Relaxed point defects in In2TeSe4 (I4/m)

Each is one defect in a periodic cell, named by the atoms that it adds and removes. Nearby atoms may have rearranged, and its site needn't be the most stable one. Unless it was free, the lattice is the bulk crystal's, which may come from another functional.

As in place of one Se atom (AsIn16Se31Te8, charge -1), relaxed in r2SCAN:
56
Lattice="7.7103 -7.7103 7.0176 7.7103 7.7103 7.0176 -7.7103 -7.7103 7.0176" pbc="T T T"
Se 1.358 -2.487 3.482
Se 2.471 1.38 3.528
In -0.001 -3.857 5.25
In 3.853 -0.024 5.265
Se -2.455 -6.33 7.019
Se 5.227 -6.249 7.014
Se 1.378 -5.224 7.022
Se -1.381 -2.478 7.012
Se 6.37 -2.488 7.015
Se 2.462 -1.396 7.02
Te 7.696 -0.045 7.018
Se 5.233 1.342 7.017
Se 6.193 5.093 7.014
In 7.812 -3.932 8.743
In 7.654 3.853 8.734
In -3.863 -7.694 8.771
In 3.903 -7.689 8.759
In -0.005 -3.854 8.784
In 3.855 -0.023 8.773
Se 1.374 -10.164 10.5
Se -2.478 -9.088 10.515
Se 5.241 -9.086 10.534
Se 2.485 -6.33 10.509
Se -1.387 -5.247 10.516
Se 6.322 -5.215 10.539
Te 3.857 -3.847 10.533
Te 11.55 -3.842 10.534
Se 1.357 -2.486 10.549
Se 9.088 -2.453 10.55
Se 5.229 -1.371 10.549
Se 2.471 1.383 10.505
Se 10.197 1.374 10.533
Se 6.32 2.466 10.541
In 0.104 -11.644 12.312
In 3.843 -7.708 12.277
In -0.051 -3.86 12.319
In 7.703 -3.841 12.278
In 3.838 0.023 12.289
In 11.608 0.017 12.293
Te 0.093 -15.208 14.029
As 1.531 -12.986 14.039
Se 2.488 -9.111 14.035
Te 7.703 -7.711 14.046
Se 5.227 -6.331 14.03
Se 1.392 -5.232 14.039
Se 9.08 -5.229 14.036
Se 6.323 -2.463 14.035
Se 2.457 -1.35 14.041
Se 10.215 -1.361 14.039
Te 7.722 0.009 14.024
In 3.851 -7.713 15.789
In 7.698 -3.846 15.793
Se 5.242 -9.088 17.542
Se 6.322 -5.218 17.537
Te 3.857 -3.854 17.537
Te 11.548 -3.836 17.522

As in place of one Se atom (AsIn16Se31Te8, charge +1), relaxed in r2SCAN:
56
Lattice="7.7103 -7.7103 7.0176 7.7103 7.7103 7.0176 -7.7103 -7.7103 7.0176" pbc="T T T"
Se 1.35 -2.505 3.417
Te 3.858 3.834 3.569
Se 2.344 1.413 3.719
In 0.055 -3.833 5.259
In 3.909 -0.027 5.277
Te 0.299 -7.677 7.016
Se 5.381 -6.329 7.013
Se -3.975 -5.69 7.022
Se 1.526 -5.138 7.023
Se 6.467 -2.557 7.012
Se -1.337 -2.475 7.012
Se 2.532 -1.416 7.022
Te 0.069 0.01 7.028
Se 5.331 1.301 7.02
Se 6.166 4.993 7.014
In -4.264 -7.702 8.84
In 4.014 -7.629 8.82
In 7.872 -3.85 8.829
In 0.046 -3.83 8.776
In 3.915 -0.03 8.767
In 7.644 3.718 8.775
Se 2.347 1.415 10.317
Se -2.534 -8.975 10.365
Se -1.385 -5.303 10.426
Se 1.439 -10.121 10.463
Se 5.288 -9.132 10.54
Se 2.561 -6.31 10.531
Se 6.348 -5.164 10.548
Se 10.274 1.403 10.508
Te 3.862 3.834 10.464
Te 3.879 -3.798 10.596
Se 1.347 -2.508 10.617
Se 9.148 -2.409 10.584
Se 6.328 2.407 10.631
Se 5.174 -1.266 10.702
In 0.17 -11.566 12.222
In 3.443 0.011 12.22
In 11.721 0.085 12.225
In 3.927 -7.72 12.289
In -0.065 -3.998 12.28
In 7.752 -3.838 12.298
As 1.305 -13.183 14.037
Se 2.576 -9.144 14.036
Te 0.095 -7.79 14.031
Se 5.303 -6.321 14.027
Se 1.404 -5.275 14.039
Se 9.141 -5.222 14.039
Se 6.465 -2.36 14.03
Se 2.48 -1.608 14.04
Se 10.229 -1.258 14.033
Te 0.016 -0.268 14.038
In 3.934 -7.718 15.774
In 7.747 -3.834 15.769
Se 5.287 -9.133 17.531
Se 6.351 -5.165 17.523
Te 3.885 -3.793 17.479

As in place of one Se atom (AsIn16Se31Te8, charge +3), relaxed in r2SCAN:
56
Lattice="7.7103 -7.7103 7.0176 7.7103 7.7103 7.0176 -7.7103 -7.7103 7.0176" pbc="T T T"
Se 2.46 1.472 3.447
Te 3.817 -3.801 3.483
Se 1.38 -2.36 3.49
In 0.043 -3.851 5.212
In 3.819 0.046 5.222
Se 6.564 5.407 6.824
Se -1.397 -2.481 6.939
Se 6.288 -2.449 6.909
Se -2.331 -6.253 7.042
Se 1.46 -5.194 6.985
Se 2.443 -1.359 6.963
Se 5.207 1.441 6.973
Te 0.162 -7.699 7.072
Se 5.143 -6.123 7.088
As 7.553 -6.186 7.43
In -0.026 -3.85 8.677
In 3.739 0.094 8.681
In 3.92 -7.754 8.839
In -3.752 -7.561 8.802
In 7.836 3.916 8.759
In 7.229 -2.888 9.229
Se 5.163 -1.429 10.339
Se -1.436 -5.248 10.423
Se 6.382 2.516 10.432
Se -2.474 -9.05 10.505
Se 6.46 -5.099 10.483
Te 3.849 -4.032 10.543
Se 1.435 -2.627 10.479
Te 3.874 -11.537 10.611
Se 5.266 -9.138 10.585
Se 2.477 -6.403 10.567
Se 10.173 1.434 10.552
Se 2.512 1.316 10.691
Se 1.344 -10.393 10.847
Se 9.167 -2.302 10.804
In 0.069 -4.105 12.181
In 4.256 0.101 12.218
In 11.576 0.023 12.25
In 3.841 -7.787 12.357
In 7.786 -3.893 12.424
In -0.08 -11.946 12.477
Te 0.467 -0.49 12.825
Se 2.668 -1.371 13.883
Te -0.006 -7.695 13.998
Se 5.216 -6.299 14.006
Se 2.443 -9.103 14.134
Te 7.665 -7.71 14.054
Se 1.434 -5.249 14.052
Se 6.405 -2.434 14.124
Se 10.312 -1.383 14.065
Se 9.111 -5.26 14.187
In 3.862 -7.629 15.803
In 7.716 -3.847 15.923
Te 3.874 -11.512 17.535
Se 5.286 -9.028 17.539
Se 6.218 -5.272 17.526

As in place of one Se atom (AsIn16Se31Te8, charge +2, atomic moments summing to 0.6 μB), relaxed in r2SCAN:
56
Lattice="7.7103 -7.7103 7.0176 7.7103 7.7103 7.0176 -7.7103 -7.7103 7.0176" pbc="T T T"
Se 1.366 -2.505 3.405
Te 3.876 3.834 3.588
Se 2.352 1.417 3.716
In 0.079 -3.823 5.263
In 3.918 -0.028 5.276
Te 0.309 -7.656 7.014
Se 5.402 -6.346 7.014
Se -4.007 -5.691 7.025
Se 1.556 -5.122 7.022
Se 6.453 -2.57 7.011
Se -1.306 -2.44 7.014
Se 2.537 -1.406 7.024
Te 0.082 0.036 7.027
Se 5.346 1.303 7.016
Se 6.171 4.983 7.017
In 4.015 -7.632 8.823
In 7.851 -3.858 8.834
In 0.072 -3.823 8.773
In 3.925 -0.023 8.766
In 7.646 3.702 8.786
In -4.254 -7.716 8.852
Se 2.357 1.419 10.323
Se -2.516 -8.98 10.366
Se -1.373 -5.305 10.41
Te 3.878 3.838 10.447
Se 1.456 -10.126 10.482
Se 5.298 -9.134 10.544
Se 2.573 -6.299 10.539
Se 10.286 1.409 10.504
Se 6.354 -5.168 10.567
Te 3.897 -3.793 10.595
Se 1.363 -2.506 10.626
Se 9.168 -2.417 10.565
Se 5.194 -1.265 10.7
Se 6.336 2.407 10.651
In 0.148 -11.577 12.214
In 3.458 0.001 12.212
In 11.726 0.08 12.224
In 3.935 -7.719 12.29
In -0.062 -4.008 12.271
In 7.771 -3.819 12.299
As 1.285 -13.214 14.04
Se 2.579 -9.151 14.036
Te 0.099 -7.814 14.029
Se 5.312 -6.315 14.029
Se 1.389 -5.31 14.04
Se 9.165 -5.197 14.04
Se 6.487 -2.333 14.029
Se 2.487 -1.619 14.039
Se 10.23 -1.249 14.033
Te 0.023 -0.289 14.021
In 3.943 -7.72 15.775
In 7.762 -3.814 15.769
Se 5.299 -9.139 17.528
Se 6.354 -5.17 17.503
Te 3.898 -3.795 17.48

As in place of one Se atom (AsIn42Se83Te21, atomic moments summing to 0.6 μB), relaxed in r2SCAN:
147
Lattice="-15.4206 0 7.0176 -7.7103 -15.4206 0 3.8552 3.8552 17.544" pbc="T T T"
In -7.681 -11.632 1.739
In -3.797 -0.007 1.738
In -3.866 -7.718 1.754
Se -12.923 -14.048 3.472
Se -9.108 -12.945 3.532
Te -11.557 -11.554 3.502
Se -6.351 -10.172 3.504
Se -10.171 -9.08 3.515
Se -5.243 -6.329 3.509
Se -9.085 -5.24 3.505
Te -3.849 -3.858 3.499
Se -6.329 -2.468 3.504
Se -2.447 -1.378 3.515
In -19.209 -15.393 5.242
In -15.412 -11.558 5.257
In -7.718 -11.551 5.265
In -11.565 -7.71 5.267
In -3.862 -7.705 5.269
In -7.707 -3.853 5.259
In -3.848 0.011 5.252
Se -17.877 -14.02 7.027
Se -10.188 -14.026 7.014
Se -14.025 -12.935 7.015
Se -6.326 -12.936 7.013
Se -16.807 -10.192 7.013
Se -9.103 -10.182 7.025
Se -12.942 -9.099 7.019
Se -5.234 -9.097 7.022
Te -15.422 -7.709 7.019
Te -7.714 -7.706 7.02
Se -17.909 -6.332 7.021
Se -10.193 -6.317 7.02
Se -2.481 -6.32 7.021
Se -14.034 -5.234 7.021
Se -6.323 -5.225 7.016
Se -9.093 -2.471 7.011
Se -1.388 -2.477 7.016
Se -5.217 -1.388 7.005
Se -12.974 -1.333 6.973
Te -7.692 0.006 7.015
Te 0.002 0.005 7.015
As -21.616 -13.02 7.05
In -15.424 -11.564 8.771
In -7.71 -11.564 8.772
In -11.57 -7.706 8.773
In -3.856 -7.711 8.776
In -15.43 -3.867 8.777
In -7.711 -3.849 8.769
In -11.58 0.033 8.767
In -3.849 -0.001 8.766
Se -20.677 -14.049 10.54
Se -9.086 -12.952 10.526
Se -16.803 -12.949 10.524
Te -11.568 -11.563 10.521
Te -19.301 -11.55 10.531
Se -14.048 -10.174 10.523
Se -6.332 -10.172 10.521
Se -17.903 -9.091 10.531
Se -10.179 -9.084 10.524
Se -12.955 -6.333 10.53
Se -5.243 -6.328 10.526
Se -16.796 -5.259 10.537
Se -9.083 -5.242 10.523
Te -11.568 -3.858 10.521
Te -3.856 -3.852 10.524
Se -14.046 -2.473 10.527
Se -6.336 -2.46 10.523
Se -10.193 -1.369 10.502
Se -2.466 -1.372 10.526
Se -5.241 1.376 10.517
In -15.424 -11.567 12.276
In -7.709 -11.557 12.275
In -11.561 -7.707 12.282
In -3.851 -7.694 12.286
In -15.422 -3.86 12.284
In -7.708 -3.854 12.278
In -11.561 -0.007 12.283
In -3.857 0.005 12.277
Se -14.032 -12.94 14.029
Se -16.808 -10.187 14.034
Se -9.094 -10.182 14.03
Se -12.937 -9.096 14.036
Se -5.236 -9.077 14.027
Te -15.419 -7.709 14.036
Te -7.697 -7.697 14.03
Se -10.193 -6.309 14.032
Se -2.477 -6.312 14.042
Se -14.032 -5.229 14.04
Se -6.315 -5.226 14.031
Se -9.093 -2.48 14.036
Se -1.389 -2.477 14.04
Se -12.939 -1.389 14.04
Se -5.228 -1.39 14.032
Te -7.706 -0.001 14.035
Te -0.001 -0.002 14.04
Se -10.189 1.387 14.034
Se -2.479 1.387 14.035
Se 1.391 2.482 14.03
In -15.417 -11.564 15.784
In -7.712 -11.563 15.776
In -3.784 -7.769 15.826
In -11.558 -7.704 15.786
In -7.706 -3.861 15.79
In -15.42 -3.848 15.79
In -11.563 0.002 15.794
In -3.844 -0.013 15.792
Te -11.55 -11.562 17.543
Se -14.033 -10.18 17.537
Se -6.301 -10.146 17.5
Se -17.886 -9.079 17.549
Se -10.168 -9.08 17.542
Se -12.949 -6.334 17.542
Se -5.226 -6.336 17.544
Se -1.376 -5.272 17.548
Se -16.796 -5.24 17.543
Se -9.084 -5.244 17.547
Te -11.562 -3.853 17.55
Te -3.871 -3.895 17.548
Se -14.045 -2.462 17.546
Se -6.328 -2.473 17.542
Se -2.458 -1.377 17.543
Se -12.95 1.38 17.548
Se -5.229 1.379 17.539
Se -9.08 2.467 17.541
Se -1.35 2.476 17.545
Te -19.271 -11.559 17.551
Se -10.178 -1.373 17.553
Se 2.456 1.367 17.584
In -15.406 -11.571 19.29
In -11.558 -7.704 19.297
In -15.424 -3.851 19.298
In -7.703 -3.856 19.298
In -11.57 0.001 19.309
In -3.844 -0.005 19.29
Se -16.793 -10.193 21.046
Se -10.194 -6.304 21.048
Se -6.297 2.475 21.04
Se -12.932 -9.093 21.051
Te -15.426 -7.694 21.059
Se -14.039 -5.229 21.054
Se -9.092 -2.476 21.053
Se -12.941 -1.389 21.067
Te -7.713 -0.005 21.064
Se -10.196 1.385 21.067
In -15.432 -3.863 22.813
In -11.592 0.011 22.835
Te -19.16 -11.359 24.186

Cl in place of one Se atom (ClIn16Se31Te8, charge +1), relaxed in r2SCAN:
56
Lattice="7.7103 -7.7103 7.0176 7.7103 7.7103 7.0176 -7.7103 -7.7103 7.0176" pbc="T T T"
Te -3.825 -3.871 3.529
Se 1.402 -2.474 3.522
Se 2.481 1.376 3.48
In 0.016 -3.86 5.281
In 3.861 0.027 5.261
Se 5.27 -6.415 7.015
Se -2.488 -6.341 7.017
Se 1.398 -5.249 7.023
Se -1.38 -2.479 7.011
Se 6.237 -2.418 7.018
Se 2.499 -1.365 7.018
Te 0.013 -0.006 7.034
Se 5.234 1.431 7.018
Se 6.38 5.237 7.013
Te 7.659 7.493 7.015
In -3.842 -7.739 8.772
In 3.837 -7.728 8.778
In 0.008 -3.857 8.754
In 7.569 -3.659 8.839
In 3.855 0.032 8.776
In 7.766 3.816 8.816
Se 1.403 -10.175 10.515
Se -2.466 -9.101 10.548
Se 5.249 -9.093 10.526
Se 2.475 -6.336 10.531
Se -1.365 -5.248 10.52
Se 6.362 -5.243 10.502
Te -3.823 -3.878 10.49
Te 3.855 -3.867 10.52
Se 1.401 -2.473 10.507
Se 9.118 -2.468 10.536
Se 5.243 -1.384 10.507
Se 10.184 1.369 10.513
Se 6.342 2.465 10.54
Te 11.565 3.836 10.533
Se 2.48 1.38 10.556
In -0.136 -11.372 12.219
In 0.065 -3.896 12.237
In 3.868 -7.719 12.281
In 7.737 -3.875 12.289
In 3.864 -0.027 12.283
In 11.543 -0.02 12.275
Cl 1.196 -12.687 14.038
Se 2.462 -9.074 14.038
Te 0.016 -7.644 14.022
Se 5.248 -6.334 14.031
Se 9.118 -5.252 14.037
Se 1.413 -5.235 14.041
Se 6.345 -2.497 14.034
Se 2.517 -1.453 14.038
Se 10.175 -1.404 14.039
Te 7.712 -0.015 14.025
In 3.875 -7.722 15.787
In 7.734 -3.875 15.783
Se 5.248 -9.095 17.552
Se 6.364 -5.245 17.575

Cl in place of one Se atom (ClIn16Se31Te8, charge -1), loosely relaxed in r2SCAN:
56
Lattice="7.7103 -7.7103 7.0176 7.7103 7.7103 7.0176 -7.7103 -7.7103 7.0176" pbc="T T T"
Se 1.302 -2.444 3.479
Se 2.547 1.441 3.568
In -0.016 -3.86 5.244
In 3.904 -0.051 5.264
Te 7.33 -6.747 6.943
Se -2.398 -6.363 7.002
Se 4.783 -6.046 7.004
Se 1.366 -5.238 7.008
Se 6.571 -2.686 7.047
Se -1.361 -2.478 7.028
Se 2.509 -1.434 7.012
Te 0.051 0.009 7.04
Se 5.303 1.254 7.028
Se 6.225 5.127 7.004
In -3.915 -7.657 8.74
In 7.889 -4.293 8.687
In 7.638 3.866 8.715
In 3.783 -7.785 8.766
In 0.02 -3.859 8.793
In 3.924 -0.096 8.775
Se -2.526 -9.122 10.445
Se 9.118 -2.616 10.418
Se 5.26 -9.08 10.481
Se 2.445 -6.372 10.533
Se -1.326 -5.259 10.543
Se 1.407 -2.498 10.548
Se 2.538 1.36 10.487
Se 10.102 1.358 10.464
Se 6.373 2.408 10.518
Te 3.898 3.783 10.524
Te 11.476 3.877 10.464
Se 6.333 -5.291 10.636
Te 3.879 -3.904 10.569
Te -3.783 -3.82 10.571
Se 5.246 -1.439 10.596
Se 1.371 -10.43 10.688
In 3.934 -7.667 12.25
In -0.022 -3.836 12.338
In 7.762 -3.846 12.272
In 3.83 -0.029 12.315
In 11.43 -0.02 12.254
In 0.037 -12.041 12.359
Se 2.61 -9.022 14.044
Te 0.136 -7.82 14.035
Se 5.319 -6.289 13.997
Se 1.396 -5.269 14.049
Se 6.347 -2.483 14.023
Se 10.207 -1.501 14.023
Se 2.212 -1.034 14.044
Te 7.694 -0.033 14.045
Se 9.123 -5.229 14.053
Cl 2.251 -12.351 14.159
In 3.952 -7.617 15.796
In 7.706 -3.861 15.803
Se 6.189 -5.252 17.392
Se 5.273 -9.006 17.6

Cl in place of one Se atom (ClIn16Se31Te8, atomic moments summing to 0.6 μB), loosely relaxed in r2SCAN:
56
Lattice="7.7103 -7.7103 7.0176 7.7103 7.7103 7.0176 -7.7103 -7.7103 7.0176" pbc="T T T"
Se 1.338 -2.439 3.494
Se 2.498 1.421 3.566
Te 3.907 3.897 3.575
In -0.005 -3.879 5.231
In 3.872 -0.042 5.242
Te 7.519 -7.341 6.856
Se 6.456 -2.691 6.914
Se -2.443 -6.337 7.015
Se 5.017 -6.255 6.961
Se 1.377 -5.254 6.996
Se -1.363 -2.481 6.996
Se 2.511 -1.421 7.014
Te 0.043 -0.009 7.036
Se 5.274 1.317 6.984
Se 6.348 5.31 6.965
In 0.026 -3.851 8.748
In 3.914 -0.045 8.749
In 7.686 3.901 8.743
In 3.825 -7.764 8.765
In -3.928 -7.656 8.757
In 7.784 -3.671 8.862
Se -2.514 -9.108 10.45
Se 5.248 -9.102 10.496
Se 2.485 -6.34 10.512
Se -1.366 -5.196 10.526
Se 6.445 -5.226 10.498
Te 3.916 -3.888 10.494
Se 1.451 -2.501 10.499
Se 5.286 -1.409 10.526
Se 2.527 1.345 10.509
Se 10.12 1.374 10.46
Se 6.371 2.436 10.474
Te 3.863 3.801 10.543
Te 11.522 3.849 10.486
Se 9.132 -2.395 10.658
Se 1.338 -10.487 10.782
In 3.911 -7.687 12.247
In 11.421 -0.041 12.243
In 7.744 -3.876 12.34
In 0.028 -3.816 12.271
In 3.907 -0.018 12.276
In 0.039 -12.23 12.409
Te 0.067 -7.781 13.948
Se 2.553 -9.032 14.021
Se 5.299 -6.304 13.979
Se 1.338 -5.267 14.03
Se 2.318 -1.165 13.986
Se 9.117 -5.242 14.099
Se 6.333 -2.496 14.075
Se 10.17 -1.463 14.06
Te 7.695 -0.032 14.061
Cl 1.897 -12.415 14.439
In 3.92 -7.639 15.77
In 7.702 -3.869 15.855
Se 6.182 -5.325 17.411
Se 5.241 -9.044 17.563

Cl in place of one Se atom (ClIn16Se31Te8, charge +1), relaxed in HSE06:
56
Lattice="7.7103 -7.7103 7.0176 7.7103 7.7103 7.0176 -7.7103 -7.7103 7.0176" pbc="T T T"
Te -3.826 -3.872 3.529
Se 1.421 -2.511 3.522
Se 2.518 1.391 3.481
In 0.017 -3.862 5.28
In 3.857 0.031 5.263
Se 5.285 -6.465 7.013
Se -2.47 -6.386 7.017
Se 1.359 -5.267 7.022
Se -1.341 -2.463 7.012
Se 6.27 -2.408 7.016
Se 2.483 -1.332 7.021
Te 0.017 -0.007 7.018
Se 5.248 1.402 7.014
Se 6.406 5.245 7.013
Te 7.664 7.49 7.017
In -3.844 -7.746 8.771
In 3.835 -7.731 8.78
In 0.008 -3.86 8.754
In 7.574 -3.656 8.841
In 3.86 0.035 8.772
In 7.761 3.816 8.821
Se 1.419 -10.205 10.509
Se 5.212 -9.108 10.528
Se 2.511 -6.318 10.532
Se -1.385 -5.215 10.517
Se 6.347 -5.21 10.503
Te -3.825 -3.876 10.506
Te 3.858 -3.867 10.517
Se 1.419 -2.51 10.507
Se 9.132 -2.498 10.538
Se 5.206 -1.398 10.503
Se 2.516 1.393 10.55
Se 10.221 1.39 10.512
Se 6.323 2.496 10.541
Te 11.57 3.839 10.539
Se -2.502 -9.111 10.554
In -0.128 -11.366 12.215
In 0.06 -3.895 12.231
In 3.87 -7.715 12.282
In 7.739 -3.875 12.287
In 3.86 -0.033 12.283
In 11.537 -0.023 12.272
Cl 1.18 -12.673 14.038
Se 2.443 -9.027 14.037
Te 0.014 -7.637 14.034
Se 5.265 -6.368 14.033
Se 9.083 -5.266 14.039
Se 1.37 -5.246 14.039
Se 6.378 -2.482 14.032
Se 2.503 -1.432 14.037
Se 10.159 -1.371 14.039
Te 7.713 -0.023 14.034
In 3.878 -7.719 15.788
In 7.731 -3.875 15.784
Se 5.212 -9.111 17.55
Se 6.349 -5.21 17.576

Cl in place of one Se atom (ClIn16Se31Te8, atomic moments summing to 0.6 μB), relaxed in HSE06:
56
Lattice="7.7103 -7.7103 7.0176 7.7103 7.7103 7.0176 -7.7103 -7.7103 7.0176" pbc="T T T"
Se 1.393 -2.562 3.471
Se 2.51 1.378 3.474
In 0.018 -3.875 5.267
In 3.84 -0.001 5.254
Se -2.469 -6.388 7.01
Se 5.309 -6.413 7.008
Se 1.37 -5.269 7.014
Se -1.339 -2.477 7.011
Se 6.238 -2.43 7.009
Se 2.46 -1.364 7.017
Te 0.012 -0.021 7.001
Te 7.711 0.099 7.018
Se 5.215 1.371 7.008
Se 6.13 4.994 7.01
In 7.635 3.833 8.747
In -3.855 -7.758 8.753
In 3.913 -7.734 8.758
In 0.012 -3.877 8.759
In 7.606 -3.638 8.814
In 3.851 0 8.769
Se 1.422 -10.196 10.49
Se -2.516 -9.125 10.543
Se 5.229 -9.122 10.544
Se 2.528 -6.34 10.5
Se -1.397 -5.243 10.488
Se 6.365 -5.2 10.472
Te -3.819 -3.899 10.502
Te 3.839 -3.884 10.507
Se 1.393 -2.559 10.545
Se 5.199 -1.413 10.506
Se 2.513 1.382 10.54
Se 10.234 1.368 10.538
Te 11.549 3.823 10.526
Se 9.131 -2.488 10.55
Se 6.315 2.47 10.559
Te 3.893 3.814 10.554
In -0.094 -11.351 12.232
In 3.878 -7.703 12.273
In -0.071 -3.874 12.292
In 7.741 -3.886 12.276
In 3.852 -0.042 12.285
In 11.611 -0.025 12.285
Cl 1.405 -12.385 14.037
Se 2.445 -8.986 14.03
Se 5.272 -6.356 14.031
Se 1.356 -5.256 14.029
Se 9.08 -5.276 14.039
Se 6.393 -2.489 14.027
Se 2.486 -1.413 14.028
Se 10.18 -1.361 14.034
Te 0.037 -0.073 14.027
Te 7.738 -0.025 14.041
In 3.88 -7.706 15.788
In 7.731 -3.883 15.79
Se 5.225 -9.125 17.523
Se 6.367 -5.204 17.6

Cl in place of one Se atom (ClIn16Se31Te8, charge -1), relaxed in HSE06:
56
Lattice="7.7103 -7.7103 7.0176 7.7103 7.7103 7.0176 -7.7103 -7.7103 7.0176" pbc="T T T"
Se 1.323 -2.492 3.481
Se 2.586 1.441 3.562
In -0.008 -3.864 5.251
In 3.9 -0.054 5.27
Te 7.318 -6.67 6.956
Se -2.387 -6.393 7.004
Se 4.801 -6.055 6.996
Se 1.346 -5.254 7.011
Se 6.6 -2.669 7.042
Se -1.327 -2.459 7.023
Se 2.482 -1.395 7.015
Te 0.04 0.012 7.03
Se 5.31 1.228 7.026
Se 6.249 5.143 7.005
In -3.912 -7.68 8.735
In 7.876 -4.255 8.693
In 7.638 3.859 8.714
In 3.786 -7.778 8.771
In 0.021 -3.859 8.784
In 3.92 -0.092 8.769
Se 9.134 -2.657 10.438
Se -2.559 -9.141 10.455
Se 5.231 -9.087 10.488
Se 2.481 -6.35 10.532
Se -1.338 -5.23 10.533
Se 2.584 1.376 10.491
Se 10.136 1.375 10.466
Se 6.362 2.44 10.525
Te 3.905 3.778 10.516
Te 11.49 3.874 10.464
Se 6.318 -5.258 10.617
Te 3.876 -3.893 10.556
Te -3.785 -3.842 10.572
Se 1.415 -2.542 10.55
Se 5.204 -1.452 10.592
Se 1.385 -10.475 10.674
In 3.933 -7.666 12.253
In 7.753 -3.86 12.273
In -0.027 -3.846 12.34
In 3.826 -0.042 12.324
In 11.43 -0.027 12.251
In 0.024 -12.016 12.357
Se 2.589 -8.999 14.044
Te 0.141 -7.815 14.036
Se 5.334 -6.32 14.005
Se 6.385 -2.468 14.022
Se 10.198 -1.469 14.028
Se 2.233 -1.041 14.045
Te 7.686 -0.02 14.036
Se 1.362 -5.302 14.052
Se 9.085 -5.25 14.051
Cl 2.229 -12.324 14.168
In 3.946 -7.621 15.8
In 7.701 -3.871 15.798
Se 6.186 -5.23 17.399
Se 5.235 -9.031 17.594

N in place of one Se atom (In16NSe31Te8, charge -1), loosely relaxed in r2SCAN:
56
Lattice="7.7103 -7.7103 7.0176 7.7103 7.7103 7.0176 -7.7103 -7.7103 7.0176" pbc="T T T"
Se 1.407 -2.473 3.515
Se 2.518 1.378 3.505
In 0.021 -3.864 5.251
In 3.891 -0.027 5.258
Se -2.439 -6.317 7.016
Se 5.056 -6.223 7.018
Se 1.39 -5.241 7.02
Se -1.359 -2.49 7.013
Se 6.406 -2.442 7.017
Se 2.492 -1.384 7.019
Te 0.015 0.003 7.029
Se 5.264 1.349 7.016
Se 6.301 5.258 7.015
In 7.776 -4.029 8.668
In 7.697 3.931 8.724
In -3.822 -7.719 8.76
In 3.842 -7.731 8.767
In 0.018 -3.862 8.784
In 3.89 -0.024 8.777
Se 9.101 -2.564 10.439
Se -2.455 -9.119 10.513
Se 5.25 -9.08 10.522
Se 2.461 -6.352 10.533
Se 6.338 -5.27 10.526
Te -3.817 -3.873 10.529
Te 3.865 -3.881 10.54
Se 1.407 -2.474 10.516
Se 5.252 -1.406 10.544
Se 2.517 1.382 10.526
Se 10.176 1.355 10.512
Se 6.371 2.482 10.5
Te 3.892 3.84 10.521
Se 1.387 -10.274 10.611
Se -1.336 -5.231 10.557
In 7.727 -3.87 12.248
In 3.862 -7.717 12.278
In -0.009 -3.782 12.329
In 3.883 -0.004 12.293
In 11.551 -0.021 12.288
In 0.063 -11.736 12.385
Te 0.026 -14.841 14.032
N 0.721 -12.922 14.033
Se 2.501 -9.115 14.037
Te 0.033 -7.723 14.033
Se 5.244 -6.336 14.03
Se 1.424 -5.172 14.039
Se 9.095 -5.238 14.036
Se 6.369 -2.498 14.034
Se 10.184 -1.438 14.038
Se 2.399 -1.21 14.037
Te 7.736 -0.015 14.032
In 3.87 -7.721 15.789
In 7.724 -3.872 15.823
Se 6.337 -5.271 17.549
Te 3.864 -3.883 17.531
Se 5.251 -9.081 17.556

N in place of one Se atom (In16NSe31Te8, charge +1), loosely relaxed in r2SCAN:
56
Lattice="7.7103 -7.7103 7.0176 7.7103 7.7103 7.0176 -7.7103 -7.7103 7.0176" pbc="T T T"
Te -3.793 -3.855 3.544
Se 1.433 -2.462 3.588
Se 2.526 1.417 3.575
In 0.043 -3.917 5.296
In 3.909 -0.03 5.307
Se 5.147 -6.306 6.981
Se 1.432 -5.293 7.05
Se -1.341 -2.536 7.041
Se 2.503 -1.416 7.039
Te 0.027 -0.043 7.043
Se 6.492 5.54 7.027
Se -2.382 -6.348 7.05
Se 6.417 -2.457 7.101
Te 7.747 0.037 7.09
Se 5.254 1.362 7.077
In 7.739 -4.15 8.658
In 3.882 -7.82 8.779
In -3.818 -7.614 8.822
In 0.043 -3.908 8.803
In 3.871 -0.058 8.812
In 7.735 4.001 8.773
Se 9.097 -2.648 10.374
Se -2.497 -9.127 10.512
Se 2.497 -6.38 10.49
Se 6.353 -5.363 10.525
Te -3.788 -3.862 10.539
Te 3.894 -3.928 10.525
Se 1.457 -2.489 10.506
Se 10.142 1.34 10.515
Se 6.376 2.514 10.476
Te 11.527 3.816 10.539
Se 1.388 -10.246 10.577
Se 5.284 -9.115 10.562
Se -1.313 -5.22 10.63
Se 5.263 -1.419 10.582
Se 2.519 1.375 10.566
In 7.747 -3.916 12.237
In -0.021 -11.554 12.34
In 3.863 -7.719 12.292
In 0.033 -3.737 12.328
In 11.482 -0.07 12.26
In 3.944 0.024 12.306
N 0.667 -13.009 13.907
Se 5.267 -6.34 14.024
Se 9.119 -5.285 14.028
Se 6.375 -2.534 14.021
Se 10.228 -1.505 14.046
Se 2.497 -9.097 14.052
Se 1.386 -5.15 14.073
Se 2.22 -0.991 14.068
Te 7.77 -0.087 14.071
In 3.889 -7.705 15.786
In 7.75 -3.919 15.798
Se 5.272 -9.06 17.56
Se 6.344 -5.269 17.573
Te 7.757 -7.058 20.335
